Relaxed point defects in Mg3AlLiTe5 (C222)

Each is one defect in a periodic cell, named by the atoms that it adds and removes. Nearby atoms may have rearranged, and its site needn't be the most stable one. Unless it was free, the lattice is the bulk crystal's, which may come from another functional.

Na in place of one Mg atom (Al8Li8Mg23NaTe40, charge +1), loosely relaxed in r2SCAN:
80
Lattice="0 0 -12.9653 12.731 0 -6.4826 3.1828 -15.6471 0" pbc="T T T"
Te 14.969 -11.293 -18.295
Te 11.127 -1.585 -17.851
Mg 12.707 -3.242 -16.255
Mg 9.565 -12.433 -16.173
Li 9.615 -6.399 -16.242
Mg 9.474 -0.097 -16.169
Li 12.631 -9.224 -15.913
Te 7.883 -14.015 -14.593
Te 11.227 -4.9 -14.58
Te 7.875 -1.711 -14.577
Te 11.039 -10.816 -14.454
Te 8.009 -7.763 -14.451
Te 4.802 -4.882 -14.52
Te 14.033 -14.286 -14.327
Mg 6.393 -12.133 -13.172
Al 3.445 -9.302 -13.219
Mg 9.515 -15.635 -13.001
Al 6.365 -6.329 -12.967
Al 12.737 -6.335 -12.963
Mg 9.51 -3.353 -13
Al 9.55 -9.261 -12.925
Mg 3.134 -3.281 -12.948
Mg 12.677 -12.423 -12.838
Mg 12.626 -0.091 -12.846
Te 4.203 -13.355 -11.741
Te 4.8 -7.872 -11.506
Te 7.992 -10.721 -11.376
Te 14.418 -10.721 -11.424
Te 11.153 -7.795 -11.438
Te 7.854 -4.889 -11.353
Te 11.008 -14.039 -11.294
Te 1.556 -4.915 -11.335
Te 11.066 -1.796 -11.287
Te 4.69 -1.58 -11.341
Li 12.748 -9.303 -9.769
Mg 9.41 -0.128 -9.846
Mg 9.479 -12.388 -9.71
Li 6.46 -9.166 -9.697
Li 3.235 -6.402 -9.732
Li 9.589 -6.308 -9.712
Mg 6.342 -3.214 -9.736
Mg 12.742 -3.266 -9.644
Mg 3.435 -0.274 -9.318
Na 3.012 -12.38 -9.059
Te 14.197 -14.069 -8.389
Te 11.081 -10.762 -8.102
Te 4.866 -4.891 -8.091
Te 7.926 -1.647 -8.065
Te 7.9 -13.936 -8.016
Te 4.873 -10.521 -7.964
Te 14.321 -7.92 -7.962
Te 1.649 -7.788 -7.963
Te 11.273 -4.94 -7.988
Te 1.523 -1.682 -8.045
Te 8.054 -7.762 -7.946
Mg 15.718 -15.586 -6.657
Mg 12.677 -12.54 -6.676
Al 9.601 -9.307 -6.474
Al 6.408 -6.303 -6.476
Mg 3.169 -3.352 -6.47
Mg 9.567 -3.292 -6.477
Mg 9.543 -15.63 -6.434
Mg 6.318 -12.249 -6.393
Al 3.278 -9.204 -6.42
Al 12.796 -6.399 -6.418
Te 4.777 -14.049 -4.907
Te 8.114 -10.745 -4.866
Te 11.262 -7.944 -4.929
Te 4.787 -7.657 -4.914
Te 1.5 -4.896 -4.857
Te 7.922 -4.876 -4.865
Te 4.72 -1.644 -4.879
Te 11.19 -14.015 -4.839
Li 6.561 -9.055 -3.412
Mg 3.189 -12.404 -3.345
Mg 6.303 -3.277 -3.261
Mg 3.152 -0.005 -3.267
Li 3.128 -6.348 -3.171
Te 4.874 -10.629 -1.968
Te 1.588 -1.576 -1.579

Na in place of one Mg atom (Al18Li18Mg53NaTe90, charge -1), relaxed in r2SCAN:
180
Lattice="-9.5483 -15.6471 0 9.5483 -15.6471 0 0 0 19.4479" pbc="T T T"
Al 3.176 -22.013 0.001
Mg 0.005 -18.942 0.003
Mg 6.37 -18.931 0.011
Mg -3.184 -15.65 -0.002
Mg 3.202 -15.632 0.015
Mg 0.004 -12.354 0.014
Al -3.191 -9.304 0.007
Al 3.19 -9.29 0
Al -0.002 -6.351 0.006
Te -1.544 -26.339 1.523
Te 1.584 -23.482 1.484
Te -4.779 -23.449 1.5
Te -7.83 -14.133 1.48
Te -1.592 -7.83 1.513
Te -1.655 -20.553 1.583
Te 4.691 -20.539 1.583
Te -4.758 -17.313 1.619
Te 1.569 -17.271 1.619
Te 7.93 -17.267 1.617
Te -1.578 -14.013 1.626
Te 4.826 -14.011 1.613
Te -4.714 -10.763 1.577
Te 1.687 -10.761 1.595
Te 1.507 -4.878 1.59
Na 0.018 -28.158 3.247
Li -3.156 -24.921 3.216
Li 0.003 -22.041 3.242
Mg -3.158 -18.894 3.241
Mg 3.164 -18.894 3.24
Mg -6.355 -15.654 3.198
Mg 0.003 -15.638 3.242
Mg -3.215 -12.422 3.244
Mg 3.222 -12.42 3.24
Li 0.002 -9.295 3.242
Li -3.177 -6.351 3.241
Li 3.183 -6.35 3.24
Mg 0.003 -3.198 3.24
Li 3.167 -24.927 3.266
Mg 6.362 -15.653 3.282
Te 1.66 -20.553 4.899
Te -4.687 -20.537 4.898
Te -7.928 -17.263 4.863
Te -1.566 -17.27 4.863
Te 4.765 -17.312 4.86
Te -4.823 -14.01 4.868
Te 1.584 -14.01 4.856
Te -1.681 -10.762 4.89
Te 4.721 -10.758 4.904
Te -1.5 -4.878 4.889
Te 1.558 -26.331 4.97
Te -1.577 -23.48 5.003
Te 7.837 -14.125 4.996
Te -4.761 -7.8 4.983
Te 1.597 -7.828 4.968
Al 0.049 -24.933 6.524
Al -3.17 -22.009 6.483
Al 3.18 -22.001 6.503
Mg -6.367 -18.927 6.469
Mg 0 -18.94 6.478
Mg 6.365 -18.938 6.481
Mg 9.516 -15.669 6.511
Mg -3.199 -15.631 6.467
Mg 3.192 -15.648 6.482
Mg 0.002 -12.354 6.47
Mg 6.374 -12.381 6.519
Mg -6.39 -12.314 6.497
Al -3.184 -9.288 6.484
Al 3.197 -9.301 6.474
Al 0.007 -6.349 6.475
Te -1.583 -7.816 7.988
Te 4.774 -7.824 7.993
Te -1.509 -26.394 8.098
Te 1.594 -23.418 8.055
Te -1.671 -20.525 8.075
Te 4.702 -20.529 8.078
Te -4.795 -17.271 8.102
Te 1.569 -17.279 8.101
Te 7.925 -17.319 8.147
Te -7.936 -14.025 8.113
Te -1.567 -14.016 8.097
Te 4.764 -14.022 8.144
Te 1.67 -10.759 8.064
Te -4.675 -10.749 8.094
Te 1.522 -4.889 8.067
Mg -0.003 -28.071 9.719
Li -3.183 -24.933 9.726
Li 3.188 -24.926 9.732
Li -0.01 -21.976 9.747
Mg -3.184 -18.867 9.716
Mg 3.184 -18.873 9.719
Mg 6.359 -15.654 9.727
Mg -6.368 -15.642 9.722
Mg -0.001 -15.648 9.713
Mg -3.171 -12.418 9.725
Mg 3.164 -12.418 9.735
Li 0.001 -9.289 9.712
Li -3.179 -6.362 9.72
Li 3.184 -6.365 9.716
Mg 0.008 -3.248 9.737
Te -7.929 -17.282 11.348
Te -1.566 -17.274 11.339
Te -4.787 -14.017 11.345
Te 1.557 -14.022 11.349
Te 7.934 -14.024 11.347
Te 1.516 -26.409 11.379
Te -4.694 -20.536 11.366
Te 1.678 -20.522 11.39
Te 4.789 -17.283 11.352
Te -1.662 -10.754 11.38
Te 4.693 -10.76 11.378
Te 1.59 -7.83 11.445
Te -1.513 -4.901 11.385
Te -1.59 -23.47 11.458
Te -4.768 -7.816 11.462
Al 0.002 -24.945 12.967
Al -3.181 -21.997 12.96
Al 3.186 -21.997 12.972
Mg -6.359 -18.943 12.962
Mg 0.003 -18.928 12.965
Mg 6.364 -18.942 12.967
Mg -3.175 -15.646 12.963
Mg 3.181 -15.646 12.965
Mg -6.363 -12.359 12.967
Mg 0.005 -12.352 12.965
Mg 6.368 -12.359 12.964
Al -3.179 -9.292 12.968
Al 3.183 -9.292 12.961
Al 0.002 -6.367 12.964
Mg 0.002 -0.004 12.965
Te 1.596 -23.471 14.476
Te -1.671 -20.525 14.542
Te -1.586 -7.831 14.484
Te 4.773 -7.819 14.468
Te 1.518 -4.902 14.542
Te -1.512 -26.41 14.554
Te 4.7 -20.536 14.565
Te -4.782 -17.285 14.575
Te 1.574 -17.275 14.591
Te 7.933 -17.283 14.582
Te -7.93 -14.025 14.583
Te -1.55 -14.023 14.579
Te 4.791 -14.017 14.585
Te -4.686 -10.76 14.553
Te 1.669 -10.753 14.552
Mg 0.008 -28.072 16.214
Li -3.184 -24.926 16.201
Li 3.188 -24.936 16.206
Li 0.014 -21.98 16.187
Mg -3.178 -18.874 16.209
Mg 3.189 -18.868 16.215
Mg -6.353 -15.657 16.2
Mg 0.007 -15.648 16.216
Mg 6.371 -15.642 16.208
Mg -3.156 -12.418 16.194
Mg 3.178 -12.418 16.207
Li 0.005 -9.288 16.218
Li -3.181 -6.367 16.213
Li 3.183 -6.364 16.209
Mg -0.003 -3.25 16.19
Te 1.516 -26.397 17.834
Te -4.695 -20.532 17.849
Te -7.92 -17.322 17.78
Te -1.563 -17.28 17.827
Te 4.799 -17.271 17.828
Te -4.755 -14.026 17.782
Te 1.571 -14.016 17.834
Te 7.939 -14.025 17.818
Te 4.682 -10.75 17.84
Te -1.587 -23.425 17.881
Te 1.678 -20.528 17.857
Te -1.663 -10.759 17.866
Te -4.769 -7.828 17.937
Te 1.59 -7.818 17.944
Te -1.517 -4.891 17.86
Al -0.041 -24.939 19.413
Al -3.173 -22.003 19.427
Mg -6.357 -18.94 19.446
Mg -9.513 -15.675 19.415
Mg -6.364 -12.387 19.408
Mg 6.398 -12.314 19.441
